Relaxed point defects in Cd3Zn2TeSe4 (Imm2)

Each is one defect in a periodic cell, named by the atoms that it adds and removes. Nearby atoms may have rearranged, and its site needn't be the most stable one. Unless it was free, the lattice is the bulk crystal's, which may come from another functional.

One interstitial Zn atom (Cd15Se20Te5Zn11, charge +2), relaxed in r2SCAN+rVV10:
51
Lattice="-8.4308 0 -5.9294 -2.1077 10.7387 -2.9647 4.2154 0 -11.8589" pbc="T T T"
Te -4.117 10.724 -18.943
Zn -4.172 4.38 -17.615
Cd -4.073 8.176 -17.616
Zn -6.292 10.703 -17.478
Se -2.065 4.516 -16.31
Se -6.284 8.504 -16.094
Se -2.021 8.338 -16.011
Cd -2.212 10.726 -15.018
Cd -1.957 2.527 -14.64
Zn -6.313 6.343 -14.623
Zn -2.075 6.321 -14.643
Se -4.198 6.186 -13.353
Se 0.026 6.194 -13.331
Se -4.18 2.234 -13.142
Se 0.106 2.372 -13.046
Te -8.516 10.729 -12.97
Te -4.047 10.715 -12.952
Zn -4.22 4.379 -11.68
Zn -0.001 4.385 -11.668
Cd -4.208 8.221 -11.671
Cd -0.088 8.187 -11.659
Cd -8.457 8.264 -11.669
Cd -4.174 0.016 -11.546
Se -6.3 4.482 -10.381
Se -2.114 4.471 -10.388
Se 2.132 4.576 -10.387
Se -6.333 8.329 -10.122
Se -2.127 8.351 -10.061
Te 2.063 0.002 -10.032
Cd -6.169 10.715 -9.1
Cd -2.137 10.733 -8.909
Cd -6.332 2.456 -8.703
Cd -2.098 2.468 -8.686
Cd 2.025 2.562 -8.718
Zn -6.275 6.324 -8.729
Zn -2.106 6.312 -8.732
Se -8.39 6.185 -7.423
Se -4.188 6.204 -7.402
Se 0.018 6.244 -7.425
Se -8.418 2.352 -7.098
Se -4.221 2.368 -7.136
Se 0 2.369 -7.098
Te -4.258 10.721 -7.107
Zn -4.161 4.386 -5.75
Zn 0.024 4.412 -5.77
Cd -4.145 8.269 -5.785
Se -2.066 4.514 -4.437
Se -2.102 8.364 -4.127
Cd -2.094 10.731 -3.019
Cd -2.027 2.438 -2.833
Zn -2.081 6.334 -2.787

Se in place of one Cd atom (Cd14Se21Te5Zn10, charge +4), loosely relaxed in r2SCAN+rVV10:
50
Lattice="-8.4308 0 -5.9294 -2.1077 10.7387 -2.9647 4.2154 0 -11.8589" pbc="T T T"
Te -4.234 10.67 -18.962
Se -4.204 8.27 -17.663
Zn -4.217 4.372 -17.605
Se -2.104 4.548 -16.356
Se -6.343 8.304 -16.183
Se -2.182 8.4 -16.09
Cd 1.887 10.717 -14.799
Cd -2.094 2.564 -14.681
Zn -2.211 6.284 -14.661
Zn -6.314 6.244 -14.592
Se -0.065 6.219 -13.434
Se -4.239 6.277 -13.285
Se -4.292 2.528 -13.247
Se -0.046 2.398 -13.085
Te -7.729 10.703 -13.012
Cd -4.225 0.079 -12.625
Cd -0.278 0.065 -11.996
Cd -0.107 8.263 -11.853
Zn -0.076 4.432 -11.717
Zn -4.236 4.42 -11.63
Cd -8.341 8.232 -11.583
Cd -4.204 8.261 -11.55
Se 2.068 4.589 -10.463
Se -6.322 4.438 -10.32
Se -2.127 4.489 -10.342
Te 1.775 0.009 -10.122
Se -2.017 8.384 -10.066
Te -2.701 0.009 -10.001
Se -6.281 8.348 -9.959
Cd 1.992 2.53 -8.876
Cd -6.071 10.674 -8.755
Zn -6.199 6.281 -8.709
Zn -2.073 6.335 -8.707
Cd -6.227 2.448 -8.606
Cd -2.192 2.522 -8.589
Se -8.415 6.217 -7.449
Se -4.15 6.175 -7.363
Se 0.026 6.25 -7.378
Se 0.021 2.378 -7.156
Se -8.368 2.329 -7.072
Se -4.211 2.305 -6.928
Cd 0.09 0.034 -6.071
Cd -4.139 8.269 -5.821
Zn -4.128 4.392 -5.68
Zn 0.017 4.389 -5.74
Se -2.041 4.492 -4.375
Se -2.089 8.413 -4.181
Te -1.791 0.03 -4.044
Zn -2.166 6.389 -2.853
Cd -2.061 2.475 -2.696

Se in place of one Cd atom (Cd14Se21Te5Zn10, charge +2), relaxed in r2SCAN+rVV10:
50
Lattice="-8.4308 0 -5.9294 -2.1077 10.7387 -2.9647 4.2154 0 -11.8589" pbc="T T T"
Cd -4.292 8.227 -17.624
Zn -4.212 4.505 -17.527
Se -2.07 4.542 -16.309
Te -2.158 0.011 -16.156
Se -2.146 8.363 -16.099
Se -6.321 8.426 -15.998
Cd -2.175 2.536 -14.651
Zn -6.355 6.367 -14.654
Zn -2.137 6.37 -14.661
Se -4.233 6.21 -13.358
Se -0.021 6.219 -13.34
Te 0.05 10.724 -13.203
Se -0.027 2.372 -13.137
Se -4.217 2.312 -13.046
Te -8.487 10.723 -13
Cd -0.07 0 -12.054
Cd -4.179 0.008 -11.731
Zn -4.226 4.381 -11.707
Zn -0.049 4.376 -11.705
Cd -4.204 8.25 -11.707
Cd 0.042 8.222 -11.656
Cd -8.455 8.285 -11.649
Se -6.317 4.488 -10.359
Se -2.123 4.525 -10.381
Se 2.071 4.525 -10.377
Se -6.311 8.345 -10.126
Se -2.089 8.406 -10.134
Te -1.967 0 -10.029
Cd -6.256 10.736 -9.092
Zn -2.084 6.38 -8.751
Cd -6.317 2.431 -8.716
Cd -2.089 2.487 -8.732
Cd 2.14 2.498 -8.711
Zn -6.271 6.339 -8.736
Se -8.405 6.212 -7.421
Se -4.175 6.242 -7.401
Se -0.01 6.249 -7.391
Se 0.026 2.336 -7.162
Se -4.2 2.386 -7.159
Te -4.316 10.734 -7.082
Se -8.416 2.473 -7.029
Se -8.419 0.005 -5.945
Cd -0.058 0 -5.925
Zn -4.169 4.394 -5.771
Zn 0.042 4.375 -5.799
Cd -4.201 8.283 -5.751
Se -2.064 4.462 -4.449
Se -2.127 8.262 -4.059
Cd -2.072 2.433 -2.772
Zn -2.112 6.207 -2.735

Se in place of one Cd atom (Cd14Se21Te5Zn10, charge +1, atomic moments summing to 0.6 μB), loosely relaxed in r2SCAN+rVV10:
50
Lattice="-8.4308 0 -5.9294 -2.1077 10.7387 -2.9647 4.2154 0 -11.8589" pbc="T T T"
Zn -4.207 4.516 -17.616
Cd -4.27 8.231 -17.61
Se -4.196 0.476 -17.443
Se -2.092 4.515 -16.319
Se -2.115 8.348 -16.093
Te -2.066 0.04 -15.992
Se -6.325 8.397 -16.005
Cd -2.095 10.707 -14.963
Zn -6.338 6.347 -14.661
Zn -2.118 6.353 -14.669
Cd -2.111 2.545 -14.594
Se -4.218 6.217 -13.358
Se -0.003 6.183 -13.361
Se 0.033 2.357 -13.076
Se -4.214 2.329 -13.049
Te -8.466 10.679 -13.017
Te -4.102 10.725 -13.035
Te 0.001 10.721 -13.023
Cd -4.195 -0.001 -11.78
Zn -4.22 4.386 -11.714
Zn -0.009 4.38 -11.688
Cd 0.035 8.167 -11.662
Cd -4.219 8.264 -11.705
Cd -8.549 8.234 -11.617
Se -6.322 4.509 -10.389
Se -2.113 4.494 -10.384
Se 2.112 4.504 -10.378
Se -6.341 8.338 -10.154
Se -2.098 8.376 -10.139
Cd -6.308 10.706 -9.065
Cd -2.141 10.718 -8.896
Cd -6.27 2.414 -8.807
Zn -2.103 6.35 -8.757
Cd -2.094 2.447 -8.733
Cd 2.106 2.497 -8.676
Zn -6.304 6.351 -8.738
Se -8.441 6.266 -7.458
Se -4.201 6.218 -7.431
Se -0.009 6.234 -7.42
Se -4.216 2.354 -7.168
Se -8.411 2.569 -7.218
Se -0.003 2.337 -7.132
Te -4.303 10.657 -7.126
Zn -4.202 4.381 -5.8
Zn 0.009 4.385 -5.8
Cd -4.13 8.225 -5.722
Se -2.101 4.423 -4.479
Se -2.141 8.347 -4.062
Cd -2.118 2.366 -2.859
Zn -2.132 6.276 -2.881

Te in place of one Cd atom (Cd14Se20Te6Zn10, charge +2), loosely relaxed in r2SCAN+rVV10:
50
Lattice="-8.4308 0 -5.9294 -2.1077 10.7387 -2.9647 4.2154 0 -11.8589" pbc="T T T"
Cd -4.289 8.275 -17.598
Zn -4.21 4.582 -17.525
Se -2.072 4.551 -16.305
Te -2.107 0.037 -16.126
Se -2.137 8.375 -16.077
Se -6.33 8.435 -15.985
Zn -2.133 6.374 -14.657
Cd -2.169 2.558 -14.629
Zn -6.351 6.372 -14.649
Se -4.229 6.215 -13.355
Se -0.016 6.207 -13.338
Te 0.034 10.724 -13.162
Se -0.019 2.365 -13.117
Se -4.22 2.315 -13.038
Te -8.506 10.73 -12.974
Cd -0.091 0.003 -12.007
Cd -4.214 0.014 -11.721
Zn -4.224 4.386 -11.708
Zn -0.042 4.375 -11.697
Cd -8.441 8.263 -11.668
Cd -4.208 8.253 -11.704
Cd 0.043 8.202 -11.648
Se -6.321 4.505 -10.376
Se -2.122 4.519 -10.381
Se 2.079 4.539 -10.375
Se -6.315 8.35 -10.121
Se -2.092 8.4 -10.133
Te -2.013 0 -10.022
Cd -6.212 10.732 -9.071
Cd -2.156 10.736 -8.897
Zn -2.087 6.373 -8.754
Cd -6.305 2.46 -8.731
Cd -2.093 2.485 -8.729
Cd 2.148 2.518 -8.709
Zn -6.274 6.342 -8.736
Se -4.18 6.215 -7.416
Se -0.01 6.231 -7.402
Se -8.402 6.282 -7.415
Se 0.03 2.327 -7.171
Se -4.204 2.373 -7.155
Se -8.416 2.601 -7.077
Te -4.277 10.705 -7.063
Zn -4.18 4.382 -5.773
Zn 0.035 4.36 -5.804
Cd -4.224 8.238 -5.764
Se -2.071 4.42 -4.461
Se -2.131 8.131 -4.109
Te -2.094 10.737 -3.136
Cd -2.088 2.413 -2.78
Zn -2.103 6.136 -2.72

Te in place of one Cd atom (Cd14Se20Te6Zn10, charge +1, atomic moments summing to 0.6 μB), loosely relaxed in r2SCAN+rVV10:
50
Lattice="-8.4308 0 -5.9294 -2.1077 10.7387 -2.9647 4.2154 0 -11.8589" pbc="T T T"
Cd -4.316 8.328 -17.594
Zn -4.227 4.569 -17.509
Se -2.088 4.546 -16.281
Te -2.195 0.055 -16.143
Se -2.161 8.419 -16.067
Se -6.362 8.402 -15.986
Zn -6.339 6.344 -14.66
Zn -2.125 6.405 -14.67
Cd -2.186 2.531 -14.616
Se -4.219 6.238 -13.347
Se -0.031 6.226 -13.313
Se -0.045 2.329 -13.089
Te 0.146 10.728 -13.114
Se -4.248 2.342 -13.035
Te -8.473 10.729 -13.003
Cd -4.22 0.008 -11.789
Cd 0.056 0.001 -11.833
Zn -4.213 4.398 -11.712
Zn -0.046 4.366 -11.707
Cd -8.414 8.243 -11.699
Cd -4.221 8.285 -11.686
Cd -0.001 8.307 -11.684
Se -6.317 4.537 -10.394
Se -2.124 4.498 -10.363
Se 2.069 4.502 -10.361
Te -2.062 -0.001 -10.051
Se -6.327 8.377 -10.093
Se -2.11 8.384 -10.108
Cd -6.242 10.734 -8.942
Cd -2.141 10.73 -8.899
Cd -6.266 2.481 -8.767
Cd -2.098 2.446 -8.711
Cd 2.111 2.419 -8.737
Zn -6.32 6.354 -8.733
Zn -2.112 6.359 -8.744
Se -4.216 6.205 -7.411
Se -0.007 6.205 -7.421
Se -8.428 6.299 -7.382
Se -8.382 2.654 -7.152
Se 0.017 2.332 -7.143
Se -4.209 2.351 -7.129
Te -4.226 10.696 -7.032
Te -8.134 0.01 -6.47
Zn -4.208 4.372 -5.765
Zn 0.013 4.362 -5.786
Cd -4.245 8.225 -5.736
Se -2.098 4.41 -4.444
Se -2.102 8.089 -4.167
Cd -2.117 2.406 -2.748
Zn -2.128 6.146 -2.708

Te in place of one Zn atom (Cd15Se20Te6Zn9, charge +2), relaxed in r2SCAN+rVV10:
50
Lattice="-8.4308 0 -5.9294 -2.1077 10.7387 -2.9647 4.2154 0 -11.8589" pbc="T T T"
Te -4.198 4.403 -17.561
Cd -4.241 8.39 -17.576
Se -1.74 4.46 -16.164
Te -2.062 0.009 -16.071
Se -2.112 8.341 -16.059
Se -6.343 8.384 -16.036
Cd -2.154 10.68 -14.84
Cd 2.089 10.689 -14.779
Cd -2.081 2.339 -14.57
Zn -6.37 6.42 -14.622
Zn -2.108 6.4 -14.622
Se -4.231 6.221 -13.385
Se -0.024 6.259 -13.301
Se -4.22 2.36 -13.078
Te -4.245 10.72 -13.054
Se 0.022 2.331 -13.015
Te -8.474 10.726 -13.035
Cd -4.25 0.008 -11.866
Zn -4.211 4.396 -11.742
Zn -0.215 4.381 -11.749
Cd -8.414 8.301 -11.673
Cd -4.219 8.28 -11.723
Cd -0.021 8.335 -11.669
Se -6.289 4.517 -10.4
Se -2.189 4.52 -10.345
Se 1.784 4.487 -10.267
Te 2.07 0.01 -10.098
Se -6.31 8.379 -10.103
Se -2.133 8.389 -10.121
Cd -6.233 10.732 -8.929
Cd -6.128 2.441 -8.839
Cd -2.075 2.422 -8.767
Zn -6.156 6.355 -8.812
Cd 2.073 2.371 -8.652
Zn -2.082 6.394 -8.748
Se -8.425 6.34 -7.525
Se -4.164 6.253 -7.402
Se -0.013 6.257 -7.388
Se -8.404 2.333 -7.296
Se -4.16 2.343 -7.145
Se -0.033 2.363 -7.118
Te -4.176 10.736 -7.077
Cd -0.014 -0.001 -5.977
Zn -4.013 4.375 -5.858
Zn 0.059 4.392 -5.796
Cd -4.212 8.298 -5.751
Se -2.012 4.526 -4.446
Se -2.1 8.382 -4.175
Cd -2.26 2.457 -2.889
Zn -2.264 6.365 -2.872

Cd in place of one Se atom (Cd16Se19Te5Zn10, charge +4), relaxed in r2SCAN+rVV10:
50
Lattice="-8.4308 0 -5.9294 -2.1077 10.7387 -2.9647 4.2154 0 -11.8589" pbc="T T T"
Te -4.294 10.704 -18.978
Zn -4.155 4.396 -17.655
Cd -4.136 8.288 -17.606
Se -2.081 4.556 -16.337
Se -6.311 8.218 -16.13
Se -2.059 8.359 -16.055
Cd -1.629 2.408 -15.013
Cd -1.943 10.701 -14.946
Zn -6.308 6.277 -14.696
Zn -2.021 6.37 -14.69
Cd -6.264 10.06 -14.407
Se -4.175 6.231 -13.427
Se 0.047 6.269 -13.394
Te 0.12 10.656 -13.064
Se 0.012 2.369 -13.042
Zn 0.071 4.457 -11.812
Cd -4.148 8.33 -11.778
Cd -0.024 8.255 -11.702
Cd -6.358 2.199 -11.593
Cd -8.427 8.057 -11.545
Zn -4.115 4.968 -11.443
Se -6.282 4.547 -10.402
Se -2.021 4.522 -10.397
Se 2.143 4.52 -10.447
Se -6.247 8.367 -10.178
Te -1.938 0.061 -10.121
Se -2.099 8.33 -10.144
Te -6.376 0.015 -9.953
Cd 1.595 2.364 -9.228
Cd -2.373 2.46 -8.86
Cd -2.282 10.576 -8.896
Cd -6.358 10.653 -8.864
Zn -2.105 6.362 -8.741
Zn -6.307 6.568 -8.567
Cd -6.209 2.587 -8.435
Se 0.023 6.248 -7.478
Se -8.409 6.248 -7.416
Se -4.18 6.244 -7.434
Se -0.058 2.319 -7.174
Se -8.444 2.425 -7.183
Se -4.108 2.356 -6.978
Cd -8.39 0.078 -6.072
Zn -0.157 4.482 -5.86
Zn -4.181 4.484 -5.751
Cd -4.185 8.3 -5.783
Se -2.097 4.57 -4.43
Se -2.101 8.426 -4.193
Te -2.16 0.038 -4.089
Cd -2.116 2.512 -2.811
Zn -2.061 6.424 -2.815

Cd in place of one Se atom (Cd16Se19Te5Zn10, charge -2), loosely relaxed in r2SCAN+rVV10:
50
Lattice="-8.4308 0 -5.9294 -2.1077 10.7387 -2.9647 4.2154 0 -11.8589" pbc="T T T"
Te -4.126 10.693 -19.104
Cd -4.289 8.253 -17.698
Zn -4.273 4.334 -17.614
Se -2.204 4.413 -16.252
Se -6.384 8.183 -16.053
Se -2.223 8.436 -15.999
Cd -5.242 10.548 -15.67
Cd 2.068 10.71 -14.812
Zn -6.368 6.204 -14.665
Zn -2.195 6.324 -14.724
Cd -5.717 2.557 -14.614
Cd -2.979 2.166 -14.512
Se -0.077 6.247 -13.394
Se -4.264 6.2 -13.285
Se -0.356 2.376 -13.164
Te -4.271 10.703 -12.814
Cd -4.447 2.029 -11.968
Zn -0.107 4.362 -11.763
Cd -0.111 0.131 -11.749
Cd -0.045 8.307 -11.729
Cd -8.412 8.443 -11.739
Cd -4.181 8.237 -11.586
Zn -4.312 4.46 -11.518
Se 1.99 4.445 -10.467
Te -6.026 0.039 -10.302
Se -2.093 4.617 -10.272
Se -6.48 4.616 -10.22
Te 2.06 0.029 -10.061
Se -6.348 8.404 -10.074
Se -2.077 8.434 -10.016
Cd -6.39 2.365 -8.788
Cd -1.967 2.502 -8.67
Zn -6.425 6.436 -8.639
Zn -2.09 6.432 -8.646
Se -8.541 6.182 -7.41
Se -4.272 6.298 -7.359
Se -0.008 6.267 -7.326
Se -8.512 2.321 -7.179
Se 0.257 2.45 -7.226
Se -4.218 2.452 -7.214
Cd -4.113 0.094 -6.056
Cd 0.138 0.137 -5.935
Zn -4.353 4.414 -5.743
Zn -0.05 4.37 -5.734
Cd -4.333 8.391 -5.746
Se -2.198 4.459 -4.441
Se -2.139 8.385 -4.253
Te -2.035 0.074 -4.186
Zn -2.182 6.358 -2.871
Cd -2.333 2.448 -2.685

Cd in place of one Se atom (Cd16Se19Te5Zn10, charge -4), relaxed in r2SCAN+rVV10:
50
Lattice="-8.4308 0 -5.9294 -2.1077 10.7387 -2.9647 4.2154 0 -11.8589" pbc="T T T"
Cd -6.321 10.708 -20.62
Cd -4.33 8.366 -17.683
Zn -4.219 4.394 -17.608
Se -2.142 4.436 -16.318
Se -2.163 8.409 -16.123
Se -6.38 8.232 -16.014
Te -2.075 0.146 -15.926
Zn -2.209 6.345 -14.801
Cd -5.773 2.374 -14.652
Zn -6.304 6.221 -14.641
Cd -3.011 2.519 -14.128
Se -0.093 6.183 -13.406
Se -4.196 6.401 -13.32
Se -0.171 2.34 -13.166
Te -8.226 10.637 -13.053
Te -0.15 10.646 -13.082
Te -4.393 10.722 -13.076
Cd -3.865 0.165 -12.666
Zn -3.314 4.283 -12.227
Cd -0.158 0.046 -11.888
Cd -5.14 2.498 -11.925
Zn 0.065 4.305 -11.751
Cd -0.004 8.212 -11.72
Cd -8.46 8.316 -11.599
Cd -4.166 8.413 -11.608
Se 2.094 4.464 -10.433
Se -6.511 4.488 -10.257
Se -1.858 4.601 -10.221
Se -6.316 8.349 -10.039
Se -2.05 8.446 -10.027
Cd -6.414 2.335 -8.728
Cd -2.09 2.396 -8.742
Zn -6.398 6.326 -8.689
Zn -1.991 6.443 -8.653
Se -8.519 6.245 -7.394
Se -4.193 6.275 -7.422
Se 0.05 6.219 -7.278
Se -4.247 2.401 -7.178
Se 0.061 2.382 -7.243
Se -8.482 2.31 -7.089
Cd -4.309 0.032 -5.966
Cd 0.183 0.128 -5.901
Zn -4.322 4.418 -5.788
Cd -4.243 8.364 -5.799
Zn -0.09 4.289 -5.712
Se -2.211 4.432 -4.43
Te -2.065 0.035 -4.241
Se -2.175 8.36 -4.132
Zn -2.186 6.299 -2.823
Cd -2.204 2.382 -2.694

Cd in place of one Se atom (Cd16Se19Te5Zn10, charge +3, atomic moments summing to 0.5 μB), relaxed in r2SCAN+rVV10:
50
Lattice="-8.4308 0 -5.9294 -2.1077 10.7387 -2.9647 4.2154 0 -11.8589" pbc="T T T"
Te -4.31 10.698 -18.96
Zn -4.197 4.391 -17.665
Cd -4.139 8.272 -17.596
Se -2.105 4.563 -16.339
Se -6.315 8.228 -16.105
Se -2.073 8.362 -16.017
Cd -1.671 2.421 -14.99
Cd -2.03 10.721 -14.901
Zn -6.333 6.285 -14.656
Zn -2.046 6.356 -14.656
Cd -6.285 10.262 -14.58
Se -4.193 6.205 -13.385
Se 0.038 6.256 -13.363
Te 0.062 10.679 -13.053
Se 0.004 2.371 -13.041
Cd -5.725 2.204 -12.015
Zn 0.021 4.437 -11.76
Cd -4.189 8.313 -11.752
Cd -0.036 8.265 -11.685
Cd -8.423 8.226 -11.65
Zn -4.171 4.804 -11.473
Se -6.336 4.511 -10.37
Se -2.063 4.487 -10.369
Se 2.123 4.515 -10.418
Se -6.287 8.385 -10.161
Te -6.413 0.084 -10.058
Te -2.016 0.054 -10.092
Se -2.125 8.347 -10.126
Cd 1.817 2.392 -9.034
Cd -2.28 10.647 -8.914
Cd -6.372 10.683 -8.868
Cd -2.194 2.455 -8.717
Zn -2.118 6.357 -8.738
Zn -6.327 6.474 -8.662
Cd -6.26 2.531 -8.55
Se -8.422 6.248 -7.416
Se -4.209 6.245 -7.436
Se -0.001 6.248 -7.439
Se -8.442 2.391 -7.159
Se 0.014 2.349 -7.091
Se -4.163 2.355 -7.034
Zn -4.193 4.456 -5.771
Zn -0.094 4.462 -5.791
Cd -4.208 8.287 -5.771
Se -2.113 4.552 -4.427
Se -2.098 8.414 -4.209
Te -2.174 0.02 -4.095
Cd -2.102 2.488 -2.803
Zn -2.075 6.416 -2.818
Cd -0.002 0.039 -0.11

Cd in place of one Se atom (Cd16Se19Te5Zn10, charge -1, atomic moments summing to 0.5 μB), relaxed in r2SCAN+rVV10:
50
Lattice="-8.4308 0 -5.9294 -2.1077 10.7387 -2.9647 4.2154 0 -11.8589" pbc="T T T"
Te -4.12 10.696 -19.1
Cd -4.236 8.253 -17.7
Zn -4.264 4.333 -17.604
Se -2.238 4.335 -16.171
Se -6.364 8.157 -16.089
Se -2.187 8.411 -15.981
Cd -5.345 10.535 -15.706
Zn -2.17 6.302 -14.693
Zn -6.372 6.21 -14.65
Cd -5.854 2.501 -14.535
Cd -2.809 2.139 -14.414
Se -0.049 6.242 -13.365
Se -4.266 6.247 -13.3
Se -0.277 2.37 -13.133
Cd -4.522 2.073 -12.014
Cd -0.027 0.105 -11.765
Cd -8.381 8.459 -11.777
Zn -0.071 4.361 -11.731
Cd -0.067 8.299 -11.703
Zn -4.345 4.525 -11.556
Cd -4.216 8.318 -11.646
Se 2.036 4.403 -10.399
Te -6.017 0.098 -10.348
Se -2.121 4.605 -10.32
Se -6.487 4.63 -10.245
Se -6.346 8.419 -10.092
Te -2.181 0.028 -9.987
Te 2.121 0.032 -10.027
Se -2.128 8.437 -10.043
Cd -6.408 2.397 -8.78
Cd -2.013 2.52 -8.692
Zn -2.147 6.417 -8.672
Zn -6.41 6.445 -8.647
Se -8.521 6.177 -7.398
Se -0.038 6.283 -7.362
Se -4.294 6.263 -7.335
Se -8.506 2.32 -7.162
Se -4.234 2.439 -7.21
Se 0.172 2.442 -7.207
Cd -4.101 0.091 -6.045
Cd 0.104 0.116 -5.928
Zn -4.368 4.366 -5.703
Zn -0.074 4.404 -5.749
Cd -4.303 8.363 -5.732
Se -2.205 4.475 -4.435
Se -2.097 8.387 -4.263
Te -2.042 0.05 -4.164
Cd -2.121 10.701 -2.971
Zn -2.166 6.368 -2.858
Cd -2.284 2.448 -2.719

Cd in place of one Se atom (Cd16Se19Te5Zn10, charge -3, atomic moments summing to 0.5 μB), loosely relaxed in r2SCAN+rVV10:
50
Lattice="-8.4308 0 -5.9294 -2.1077 10.7387 -2.9647 4.2154 0 -11.8589" pbc="T T T"
Cd -6.335 10.7 -20.61
Zn -4.197 4.385 -17.584
Cd -4.31 8.367 -17.635
Se -2.099 4.428 -16.327
Se -2.12 8.37 -16.114
Se -6.393 8.22 -16.022
Te -2.089 0.147 -15.893
Zn -2.147 6.319 -14.773
Zn -6.303 6.203 -14.644
Cd -5.702 2.172 -14.392
Cd -2.792 2.571 -14.168
Se -0.029 6.127 -13.365
Se -4.175 6.416 -13.334
Se -0.098 2.339 -13.134
Te -0.175 10.64 -13.085
Te -8.323 10.663 -13.03
Cd -4.24 0.194 -12.761
Zn -3.35 4.314 -12.298
Cd -0.136 0.009 -11.925
Zn 0.186 4.266 -11.661
Cd -0.02 8.191 -11.735
Cd -4.221 8.523 -11.717
Cd -5.075 2.584 -11.576
Cd -8.454 8.29 -11.621
Te -2.393 0.05 -10.339
Se 2.203 4.303 -10.261
Se -1.848 4.595 -10.297
Se -6.631 4.554 -10.207
Se -6.32 8.411 -10.062
Se -2.114 8.454 -10.104
Cd -2.048 2.374 -8.832
Cd -6.446 2.379 -8.686
Zn -6.399 6.409 -8.669
Zn -2.05 6.443 -8.723
Se -8.513 6.255 -7.357
Se -4.204 6.268 -7.436
Se 0.083 2.377 -7.262
Se 0.008 6.232 -7.341
Se -4.208 2.392 -7.235
Se -8.503 2.305 -7.065
Cd -4.314 0.073 -5.95
Cd 0.124 0.104 -5.929
Zn -0.129 4.32 -5.76
Zn -4.287 4.388 -5.818
Cd -4.209 8.348 -5.801
Se -2.215 4.443 -4.445
Te -2.085 0.022 -4.236
Se -2.15 8.364 -4.133
Zn -2.16 6.302 -2.82
Cd -2.171 2.39 -2.741

Cd in place of one Te atom (Cd16Se20Te4Zn10, charge +4), relaxed in r2SCAN+rVV10:
50
Lattice="-8.4308 0 -5.9294 -2.1077 10.7387 -2.9647 4.2154 0 -11.8589" pbc="T T T"
Te -4.356 10.732 -18.968
Zn -4.176 4.423 -17.666
Cd -4.189 8.28 -17.682
Se -2.081 4.513 -16.347
Se -2.124 8.332 -16.073
Se -6.261 8.33 -16.049
Cd -6.645 10.718 -15.283
Cd -1.83 10.716 -15.193
Cd -2.058 2.453 -14.739
Zn -6.33 6.334 -14.659
Zn -2.029 6.327 -14.682
Se -4.18 6.154 -13.423
Se 0.049 6.179 -13.383
Se -4.147 2.358 -13.118
Se -0.035 2.371 -13.079
Te -0.223 10.727 -12.99
Cd 4.045 0.008 -11.841
Cd 0.122 8.224 -11.789
Zn -4.198 4.336 -11.734
Zn 0.075 4.387 -11.706
Cd -8.536 8.205 -11.683
Cd -4.115 7.759 -11.45
Se -2.077 4.576 -10.457
Se -6.283 4.543 -10.416
Se 2.159 4.559 -10.42
Te -6.349 0.003 -10.178
Se -1.995 8.413 -10.157
Se -6.272 8.472 -10.125
Cd 2.219 2.501 -8.843
Zn -2.042 6.406 -8.769
Cd -6.438 2.541 -8.738
Zn -6.306 6.228 -8.656
Cd -4.187 0.007 -8.509
Cd -2.028 2.995 -8.458
Se -8.407 6.24 -7.46
Se -4.159 6.207 -7.469
Se 0.019 6.21 -7.422
Se -4.186 2.272 -7.156
Se 0.122 2.397 -7.188
Se -8.429 2.361 -7.093
Cd -0.254 0.042 -6.212
Zn 0.015 4.394 -5.753
Zn -4.192 4.523 -5.691
Cd -4.193 8.198 -5.741
Cd -4.11 -0.001 -5.446
Se -2.081 4.49 -4.476
Se -2.118 8.391 -4.139
Te -1.845 0.005 -3.978
Zn -2.082 6.342 -2.845
Cd -2.1 2.539 -2.73

Cd in place of one Te atom (Cd16Se20Te4Zn10, charge -2), loosely relaxed in r2SCAN+rVV10:
50
Lattice="-8.4308 0 -5.9294 -2.1077 10.7387 -2.9647 4.2154 0 -11.8589" pbc="T T T"
Te -4.293 10.715 -18.993
Zn -4.276 4.318 -17.621
Cd -4.236 8.245 -17.612
Se -2.173 4.486 -16.29
Se -6.407 8.32 -16.114
Se -2.117 8.351 -16.062
Cd -2.903 10.703 -14.838
Zn -6.349 6.332 -14.691
Zn -2.179 6.35 -14.695
Cd 1.869 10.728 -14.714
Cd -2.15 2.443 -14.628
Se -4.259 6.146 -13.364
Se -0.033 6.322 -13.38
Se -4.347 2.367 -13.166
Te -7.943 10.732 -13.171
Se -0.041 2.395 -13.062
Cd -3.512 0.004 -12.188
Zn -0.059 4.455 -11.787
Cd -4.146 8.304 -11.783
Zn -4.25 4.34 -11.713
Cd -0.134 8.384 -11.69
Cd -8.308 8.399 -11.65
Se 2.026 4.472 -10.403
Se -2.129 4.727 -10.434
Se -6.288 4.418 -10.269
Te 1.628 0.001 -10.23
Se -6.282 8.282 -9.974
Se -2.111 8.432 -9.954
Cd -2.463 0.018 -9.554
Cd -2.194 2.523 -8.954
Cd -6.269 10.702 -8.875
Cd 1.93 2.386 -8.757
Zn -6.339 6.285 -8.651
Cd -6.227 2.297 -8.641
Zn -2.053 6.415 -8.631
Se -8.476 6.169 -7.379
Se -4.198 6.219 -7.339
Se 0.046 6.244 -7.302
Se -8.428 2.294 -7.139
Se -0.106 2.399 -7.095
Se -4.183 2.39 -6.995
Cd 0.249 0.082 -5.855
Zn -4.249 4.393 -5.681
Zn 0.06 4.361 -5.7
Cd -4.208 8.314 -5.726
Se -2.098 4.516 -4.395
Se -2.058 8.425 -4.182
Te -1.985 0.016 -4.131
Zn -2.123 6.395 -2.819
Cd -2.153 2.446 -2.746
